Relaxed structures: P63/mmc MoTe2(0001) on I41/a NbO2(100)

8 cells of MoTe2(0001) on 1 of NbO2(100), with [1-100] along [001]; the film is strained by −2.5% and −3.5% in the plane and +2.6% along its normal. The learned potential PET-MAD placed the film on the substrate, for up to three pairs of terminations. DFT then relaxed up to 6 Å on each side of the interface, with the rest of the substrate held and the rest of the film rigid, and the same atoms of each slab alone.

The interface (32 Mo, 64 Nb, 128 O and 64 Te atoms), relaxed in r2SCAN+rVV10:
288
Lattice="5.9858 0 0 0 13.6852 0 0 0 69.12" pbc="T T F"
O 2.233 5.157 7.323
O 5.246 5.159 7.288
O 2.253 11.996 7.324
O 5.226 12.002 7.287
O 0.7 0.311 8.347
O 3.791 7.154 8.348
O 3.783 0.438 8.445
O 0.696 3.177 8.378
Nb 3.761 5 8.447
O 0.705 7.281 8.446
O 3.791 10.02 8.379
Nb 0.722 11.843 8.446
O 3.759 3.042 8.477
Nb 0.733 5.329 8.506
O 0.723 9.885 8.479
Nb 3.751 12.172 8.508
Nb 2.052 1.737 8.785
Nb 2.44 8.581 8.781
Nb 5.388 1.738 8.958
Nb 5.089 8.579 8.963
O 5.229 5.137 9.908
O 2.248 5.172 9.922
O 2.238 12.019 9.922
O 5.244 11.978 9.908
O 2.506 1.6 10.58
O 1.983 8.455 10.578
O 5.174 1.679 10.767
O 5.3 8.516 10.772
Nb 0.946 1.758 11.996
O 3.784 3.545 11.997
O 0.76 3.716 11.954
Nb 2.452 5.073 11.968
O 0.725 6.392 12.005
O 3.836 6.625 12.007
Nb 3.54 8.605 11.993
O 0.708 10.391 11.998
O 3.723 10.561 11.952
Nb 2.036 11.924 11.968
O 3.765 13.233 12.006
O 0.636 13.468 12.007
Nb 3.626 1.474 12.182
Nb 5.11 5.058 12.18
Nb 0.864 8.317 12.18
Nb 5.362 11.897 12.18
O 5.222 1.717 13.408
O 5.253 8.56 13.408
O 2.31 1.705 13.597
O 2.179 8.548 13.597
O 2.179 5.137 13.934
O 2.31 11.98 13.934
O 5.253 5.126 14.122
O 5.222 11.968 14.122
Nb 5.391 1.716 15.328
Nb 5.084 8.559 15.328
O 0.683 0.169 15.471
O 3.756 0.357 15.482
O 3.749 3.09 15.48
O 0.698 3.247 15.475
Nb 3.562 5.001 15.477
Nb 0.902 5.28 15.482
O 3.807 7.011 15.471
O 0.733 7.2 15.482
O 0.74 9.933 15.48
O 3.792 10.089 15.475
Nb 0.927 11.843 15.477
Nb 3.587 12.123 15.482
Nb 2.066 1.711 15.607
Nb 2.424 8.554 15.607
O 5.246 5.128 16.855
O 5.229 11.971 16.855
O 2.194 5.133 17.012
O 2.295 11.976 17.012
O 5.187 1.71 17.361
O 5.288 8.552 17.361
O 2.253 1.714 17.518
O 2.236 8.557 17.518
Nb 5.059 5.131 18.766
Nb 5.416 11.974 18.766
Nb 3.895 1.562 18.892
Nb 0.569 1.842 18.897
O 3.69 3.596 18.898
O 0.756 3.753 18.894
O 0.763 6.486 18.891
O 3.676 6.674 18.903
Nb 0.595 8.405 18.892
Nb 3.92 8.685 18.897
O 0.799 10.439 18.898
O 3.733 10.595 18.894
O 3.726 13.328 18.891
O 0.814 13.516 18.903
Nb 2.398 5.126 19.046
Nb 2.091 11.969 19.046
O 2.26 1.717 20.251
O 2.229 8.56 20.251
O 5.172 1.705 20.439
O 5.303 8.548 20.439
O 5.303 5.137 20.777
O 5.172 11.98 20.777
O 2.229 5.126 20.965
O 2.26 11.968 20.965
Nb 2.091 1.716 22.17
Nb 2.398 8.559 22.17
O 0.814 0.169 22.313
O 3.726 0.357 22.325
O 3.733 3.09 22.322
O 0.799 3.247 22.317
Nb 3.92 5.001 22.319
Nb 0.595 5.28 22.324
O 3.676 7.011 22.313
O 0.763 7.2 22.325
O 0.756 9.933 22.322
O 3.69 10.089 22.317
Nb 0.569 11.843 22.319
Nb 3.895 12.123 22.324
Nb 5.416 1.711 22.45
Nb 5.059 8.554 22.45
O 2.236 5.128 23.698
O 2.253 11.971 23.698
O 5.288 5.133 23.855
O 5.187 11.976 23.855
O 2.295 1.71 24.204
O 2.194 8.552 24.204
O 5.229 1.714 24.361
O 5.246 8.557 24.361
Nb 2.424 5.131 25.609
Nb 2.066 11.974 25.609
Nb 3.587 1.562 25.734
Nb 0.927 1.842 25.739
O 3.792 3.596 25.741
O 0.74 3.753 25.736
O 0.733 6.486 25.734
O 3.807 6.674 25.745
Nb 0.902 8.405 25.734
Nb 3.562 8.685 25.739
O 0.698 10.439 25.741
O 3.749 10.595 25.736
O 3.756 13.328 25.734
O 0.683 13.516 25.745
Nb 5.084 5.126 25.888
Nb 5.391 11.969 25.888
O 5.222 1.717 27.094
O 5.253 8.56 27.094
O 2.31 1.705 27.282
O 2.179 8.548 27.282
O 2.179 5.137 27.619
O 2.31 11.98 27.619
O 5.253 5.126 27.808
O 5.222 11.968 27.808
Nb 5.354 1.721 29.058
Nb 3.569 5.025 29.11
Nb 0.901 5.266 29.148
Nb 5.125 8.563 29.06
Nb 0.92 11.869 29.11
Nb 3.588 12.109 29.145
O 0.661 0.177 29.185
O 3.753 0.364 29.236
O 3.739 3.078 29.221
O 0.665 3.257 29.243
O 3.829 7.02 29.186
O 0.741 7.207 29.24
O 0.753 9.923 29.219
O 3.829 10.1 29.243
Nb 2.054 1.726 29.252
Nb 2.439 8.57 29.251
O 5.204 5.142 30.537
O 5.268 11.989 30.536
O 2.26 5.15 30.694
O 2.232 11.996 30.694
O 2.215 1.677 31.265
O 5.245 1.698 31.277
O 2.285 8.53 31.26
O 5.239 8.544 31.273
Nb 5.1 5.125 32.372
Nb 5.371 11.964 32.369
Nb 2.419 5.124 32.579
Nb 2.074 11.962 32.576
Nb 3.749 1.544 32.672
Nb 0.759 8.393 32.66
O 0.726 10.482 32.734
Nb 0.723 1.851 32.76
O 3.762 3.643 32.762
O 0.744 3.825 32.756
O 0.74 6.414 32.784
O 3.764 6.613 32.765
Nb 3.786 8.684 32.767
O 3.743 10.675 32.784
O 3.743 13.258 32.768
O 0.721 13.436 32.804
O 2.258 1.708 33.868
O 5.211 1.704 33.895
O 2.241 8.554 33.863
O 5.286 8.551 33.89
Te 0.765 4.194 36.643
Te 3.753 5.907 36.636
Te 0.767 11.043 36.635
Te 3.755 12.758 36.642
Te 0.766 0.767 36.678
Te 3.757 2.499 36.678
Te 0.766 7.608 36.672
Te 3.758 9.345 36.683
Mo 2.76 0.776 38.493
Mo 5.751 2.49 38.492
Mo 2.751 4.21 38.491
Mo 5.742 5.898 38.486
Mo 2.759 7.614 38.487
Mo 5.758 9.335 38.486
Mo 2.748 11.057 38.49
Mo 5.744 12.739 38.489
Te 0.763 0.772 40.322
Te 3.756 2.494 40.324
Te 0.764 4.199 40.328
Te 3.759 5.911 40.328
Te 0.764 7.615 40.318
Te 3.758 9.335 40.316
Te 0.765 11.04 40.33
Te 3.759 12.754 40.33
Te 2.757 0.778 43.847
Te 5.75 2.488 43.847
Te 2.757 4.199 43.847
Te 5.75 5.91 43.847
Te 2.757 7.62 43.847
Te 5.75 9.331 43.847
Te 2.757 11.042 43.847
Te 5.75 12.752 43.847
Mo 0.764 0.777 45.682
Mo 3.757 2.488 45.682
Mo 0.764 4.198 45.682
Mo 3.757 5.909 45.682
Mo 0.764 7.62 45.682
Mo 3.757 9.33 45.682
Mo 0.764 11.041 45.682
Mo 3.757 12.752 45.682
Te 2.756 0.778 47.519
Te 5.749 2.489 47.519
Te 2.756 4.199 47.519
Te 5.749 5.91 47.519
Te 2.756 7.621 47.519
Te 5.749 9.331 47.519
Te 2.756 11.042 47.519
Te 5.749 12.753 47.519
Te 0.762 0.779 51.152
Te 3.755 2.49 51.152
Te 0.762 4.2 51.152
Te 3.755 5.911 51.152
Te 0.762 7.622 51.152
Te 3.755 9.332 51.152
Te 0.762 11.043 51.152
Te 3.755 12.754 51.152
Mo 2.755 0.779 52.988
Mo 5.748 2.49 52.988
Mo 2.755 4.201 52.988
Mo 5.748 5.912 52.988
Mo 2.755 7.622 52.988
Mo 5.748 9.333 52.988
Mo 2.755 11.043 52.988
Mo 5.748 12.754 52.988
Te 0.764 0.778 54.824
Te 3.757 2.489 54.824
Te 0.764 4.199 54.824
Te 3.757 5.91 54.824
Te 0.764 7.621 54.824
Te 3.757 9.332 54.824
Te 0.764 11.042 54.824
Te 3.757 12.753 54.824
Te 2.753 0.773 58.36
Te 5.746 2.483 58.36
Te 2.753 4.194 58.36
Te 5.746 5.905 58.36
Te 2.753 7.615 58.36
Te 5.746 9.326 58.36
Te 2.753 11.037 58.36
Te 5.746 12.747 58.36
Mo 0.759 0.773 60.196
Mo 3.752 2.484 60.196
Mo 0.759 4.194 60.196
Mo 3.752 5.905 60.196
Mo 0.759 7.616 60.196
Mo 3.752 9.326 60.196
Mo 0.759 11.037 60.196
Mo 3.752 12.748 60.196
Te 2.753 0.773 62.025
Te 5.746 2.484 62.025
Te 2.753 4.194 62.025
Te 5.746 5.905 62.025
Te 2.753 7.616 62.025
Te 5.746 9.326 62.025
Te 2.753 11.037 62.025
Te 5.746 12.748 62.025

The strained slab of P63/mmc MoTe2(0001) alone (32 Mo and 64 Te atoms), relaxed in r2SCAN+rVV10:
96
Lattice="5.9858 0 0 0 13.6852 0 0 0 38.4" pbc="T T F"
Te 0.79 0.772 6.514
Te 3.782 2.483 6.515
Te 0.79 4.194 6.515
Te 3.783 5.904 6.514
Te 0.79 7.615 6.516
Te 3.783 9.326 6.516
Te 0.79 11.036 6.514
Te 3.783 12.747 6.515
Mo 2.78 0.773 8.345
Mo 5.773 2.484 8.345
Mo 2.78 4.195 8.345
Mo 5.773 5.906 8.345
Mo 2.78 7.616 8.345
Mo 5.774 9.327 8.345
Mo 2.779 11.038 8.345
Mo 5.774 12.748 8.345
Te 0.789 0.772 10.181
Te 3.781 2.483 10.18
Te 0.789 4.194 10.181
Te 3.781 5.904 10.181
Te 0.789 7.615 10.181
Te 3.781 9.326 10.18
Te 0.788 11.037 10.181
Te 3.782 12.747 10.18
Te 2.771 0.769 13.708
Te 5.763 2.48 13.708
Te 2.771 4.191 13.708
Te 5.763 5.901 13.708
Te 2.771 7.612 13.708
Te 5.763 9.322 13.708
Te 2.771 11.033 13.708
Te 5.763 12.744 13.708
Mo 0.778 0.768 15.543
Mo 3.771 2.479 15.543
Mo 0.778 4.19 15.543
Mo 3.771 5.9 15.543
Mo 0.778 7.611 15.543
Mo 3.771 9.322 15.543
Mo 0.778 11.032 15.543
Mo 3.771 12.743 15.543
Te 2.77 0.769 17.38
Te 5.763 2.48 17.38
Te 2.77 4.191 17.38
Te 5.763 5.901 17.38
Te 2.77 7.612 17.38
Te 5.763 9.323 17.38
Te 2.77 11.033 17.38
Te 5.763 12.744 17.38
Te 0.776 0.77 21.013
Te 3.769 2.481 21.013
Te 0.776 4.192 21.013
Te 3.769 5.902 21.013
Te 0.776 7.613 21.013
Te 3.769 9.324 21.013
Te 0.776 11.034 21.013
Te 3.769 12.745 21.013
Mo 2.768 0.771 22.849
Mo 5.761 2.482 22.849
Mo 2.768 4.192 22.849
Mo 5.761 5.903 22.849
Mo 2.768 7.614 22.849
Mo 5.761 9.324 22.849
Mo 2.768 11.035 22.849
Mo 5.761 12.745 22.849
Te 0.777 0.77 24.685
Te 3.77 2.48 24.685
Te 0.777 4.191 24.685
Te 3.77 5.902 24.685
Te 0.777 7.612 24.685
Te 3.77 9.323 24.685
Te 0.777 11.034 24.685
Te 3.77 12.744 24.685
Te 2.766 0.764 28.221
Te 5.759 2.475 28.221
Te 2.766 4.186 28.221
Te 5.759 5.896 28.221
Te 2.766 7.607 28.221
Te 5.759 9.318 28.221
Te 2.766 11.028 28.221
Te 5.759 12.739 28.221
Mo 0.773 0.764 30.056
Mo 3.765 2.475 30.056
Mo 0.773 4.186 30.056
Mo 3.765 5.896 30.056
Mo 0.773 7.607 30.056
Mo 3.765 9.318 30.056
Mo 0.773 11.028 30.056
Mo 3.765 12.739 30.056
Te 2.767 0.765 31.886
Te 5.76 2.475 31.886
Te 2.767 4.186 31.886
Te 5.76 5.897 31.886
Te 2.767 7.607 31.886
Te 5.76 9.318 31.886
Te 2.767 11.028 31.886
Te 5.76 12.739 31.886
